Relaxed crystal structures

NiRu3Al4 (Pmmm), relaxed in r2SCAN:
{"group": "Pmmm", "cell": {"a": 3.009, "b": 4.14, "c": 8.295}, "sites": [["Ni", "1a", 0, 0, 0], ["Ru", "1c", 0, 0, 0.5], ["Ru", "2r", 0, 0.5, 0.2397], ["Al", "1f", 0.5, 0.5, 0], ["Al", "1h", 0.5, 0.5, 0.5], ["Al", "2s", 0.5, 0, 0.25]]}

Y4NiGa3 (Pmm2), relaxed in r2SCAN:
{"group": "Pmm2", "cell": {"a": 4.149, "b": 4.168, "c": 10.628}, "sites": [["Y", "1a", 0, 0, 0], ["Y", "1b", 0, 0.5, 0.2982], ["Y", "1c", 0.5, 0, 0.5245], ["Y", "1d", 0.5, 0.5, 0.7929], ["Ni", "1a", 0, 0, 0.7178], ["Ga", "1b", 0, 0.5, 0.588], ["Ga", "1c", 0.5, 0, 0.2283], ["Ga", "1d", 0.5, 0.5, 0.0796]]}

Fe3NiAs4 (Pm), relaxed in r2SCAN:
{"group": "Pm", "cell": {"a": 5.462, "b": 3.387, "c": 6.072, "beta": 89.84}, "sites": [["Fe", "1a", 0, 0, 0], ["Fe", "1a", 0.4963, 0, 0.0974], ["Fe", "1b", 0.4909, 0.5, 0.5041], ["Ni", "1b", -0.0087, 0.5, 0.5877], ["As", "1a", 0.1989, 0, 0.3749], ["As", "1a", 0.7019, 0, 0.7189], ["As", "1b", 0.2891, 0.5, 0.8703], ["As", "1b", 0.7864, 0.5, 0.2187]]}

Fe3NiP4 (Pm), relaxed in r2SCAN:
{"group": "Pm", "cell": {"a": 5.147, "b": 3.134, "c": 5.725, "beta": 89.98}, "sites": [["Fe", "1a", 0, 0, 0], ["Fe", "1a", 0.5012, 0, 0.8984], ["Fe", "1b", -0.0032, 0.5, 0.4015], ["Ni", "1b", 0.4972, 0.5, 0.4962], ["P", "1a", 0.1872, 0, 0.6309], ["P", "1a", 0.6941, 0, 0.2674], ["P", "1b", 0.2996, 0.5, 0.1232], ["P", "1b", 0.8082, 0.5, 0.7707]]}

Y4NiS3 (Pm-3m), relaxed in r2SCAN:
{"group": "Pm-3m", "cell": {"a": 5.552}, "sites": [["Ni", "1a", 0, 0, 0], ["S", "3c", 0, 0.5, 0.5], ["Y", "1b", 0.5, 0.5, 0.5], ["Y", "3d", 0.5, 0, 0]]}
